Relaxed crystal structures

YbIn2Te4 (Cccm), relaxed in r2SCAN+rVV10:
{"group": "Cccm", "cell": {"a": 7.205, "b": 11.307, "c": 11.408}, "sites": [["Yb", "4a", 0, 0, 0.25], ["In", "8l", 0.0042, 0.2731, 0], ["Te", "8k", 0.25, 0.25, 0.1912], ["Te", "8l", 0.7832, 0.0614, 0]]}

CsIn5Te8 (C2/m), relaxed in r2SCAN+rVV10:
{"group": "C2/m", "cell": {"a": 21.677, "b": 4.291, "c": 10.575, "beta": 97.51}, "sites": [["Cs", "2a", 0, 0, 0], ["In", "2d", 0, 0.5, 0.5], ["In", "4i", 0.1371, 0, 0.3986], ["In", "4i", 0.2716, 0.5, 0.1564], ["Te", "4i", 0.0691, 0.5, 0.2742], ["Te", "4i", 0.2585, 0, 0.3456], ["Te", "4i", 0.4163, 0.5, 0.3747], ["Te", "4i", 0.1624, 0.5, -0.0303]]}

CsSc5Te8 (C2/m), no spin, relaxed in r2SCAN+rVV10:
{"group": "C2/m", "cell": {"a": 21.37, "b": 4.153, "c": 10.301, "beta": 103.94}, "sites": [["Cs", "2a", 0, 0, 0], ["Sc", "2d", 0, 0.5, 0.5], ["Sc", "4i", 0.1567, 0, 0.4801], ["Sc", "4i", 0.295, 0.5, 0.1552], ["Te", "4i", 0.0864, 0.5, 0.3192], ["Te", "4i", 0.2617, 0, 0.34], ["Te", "4i", 0.4255, 0.5, 0.3335], ["Te", "4i", 0.1648, 0.5, -0.0012]]}

CsIn3Ga2Te8 (C2/m), relaxed in r2SCAN+rVV10:
{"group": "C2/m", "cell": {"a": 21.191, "b": 4.194, "c": 10.692, "beta": 96.23}, "sites": [["Cs", "2a", 0, 0, 0], ["In", "2d", 0, 0.5, 0.5], ["Ga", "4i", 0.1295, 0, 0.3831], ["In", "4i", 0.2633, 0.5, 0.1563], ["Te", "4i", 0.0686, 0.5, 0.2716], ["Te", "4i", 0.2479, 0, 0.344], ["Te", "4i", 0.4102, 0.5, 0.3927], ["Te", "4i", 0.1609, 0.5, -0.042]]}

RbIn3Ga2Te8 (C2/m), relaxed in r2SCAN+rVV10:
{"group": "C2/m", "cell": {"a": 21.008, "b": 4.185, "c": 10.693, "beta": 97.73}, "sites": [["Rb", "2a", 0, 0, 0], ["In", "2d", 0, 0.5, 0.5], ["Ga", "4i", 0.1264, 0, 0.3737], ["In", "4i", 0.2631, 0.5, 0.1557], ["Te", "4i", 0.0622, 0.5, 0.2637], ["Te", "4i", 0.2459, 0, 0.3413], ["Te", "4i", 0.4075, 0.5, 0.3988], ["Te", "4i", 0.1589, 0.5, -0.0468]]}

CsIn3Al2Te8 (C2/m), relaxed in r2SCAN+rVV10:
{"group": "C2/m", "cell": {"a": 21.272, "b": 4.188, "c": 10.746, "beta": 95.91}, "sites": [["Cs", "2a", 0, 0, 0], ["In", "2d", 0, 0.5, 0.5], ["Al", "4i", 0.1278, 0, 0.3816], ["In", "4i", 0.2622, 0.5, 0.1555], ["Te", "4i", 0.0689, 0.5, 0.2698], ["Te", "4i", 0.2462, 0, 0.3425], ["Te", "4i", 0.4106, 0.5, 0.3944], ["Te", "4i", 0.1613, 0.5, -0.0428]]}

CsScIn4Te8 (C2/m), relaxed in r2SCAN+rVV10:
{"group": "C2/m", "cell": {"a": 21.523, "b": 4.268, "c": 10.663, "beta": 96.83}, "sites": [["Cs", "2a", 0, 0, 0], ["Sc", "2d", 0, 0.5, 0.5], ["In", "4i", 0.1331, 0, 0.3966], ["In", "4i", 0.2682, 0.5, 0.1555], ["Te", "4i", 0.065, 0.5, 0.2728], ["Te", "4i", 0.2556, 0, 0.3441], ["Te", "4i", 0.418, 0.5, 0.3761], ["Te", "4i", 0.162, 0.5, -0.0348]]}

CsIn4AlTe8 (C2/m), relaxed in r2SCAN+rVV10:
{"group": "C2/m", "cell": {"a": 21.33, "b": 4.246, "c": 10.524, "beta": 97.31}, "sites": [["Cs", "2a", 0, 0, 0], ["Al", "2d", 0, 0.5, 0.5], ["In", "4i", 0.1369, 0, 0.3996], ["In", "4i", 0.2738, 0.5, 0.1563], ["Te", "4i", 0.0637, 0.5, 0.2834], ["Te", "4i", 0.2602, 0, 0.3466], ["Te", "4i", 0.4222, 0.5, 0.379], ["Te", "4i", 0.1609, 0.5, -0.0257]]}

CsSc2In3Te8 (C2/m), relaxed in r2SCAN+rVV10:
{"group": "C2/m", "cell": {"a": 21.235, "b": 4.363, "c": 10.344, "beta": 101.29}, "sites": [["Cs", "2a", 0, 0, 0], ["In", "2d", 0, 0.5, 0.5], ["In", "4i", 0.1435, 0, 0.4095], ["Sc", "4i", 0.2862, 0.5, 0.1582], ["Te", "4i", 0.0688, 0.5, 0.2841], ["Te", "4i", 0.2619, 0, 0.3396], ["Te", "4i", 0.4125, 0.5, 0.3646], ["Te", "4i", 0.1635, 0.5, -0.0171]]}
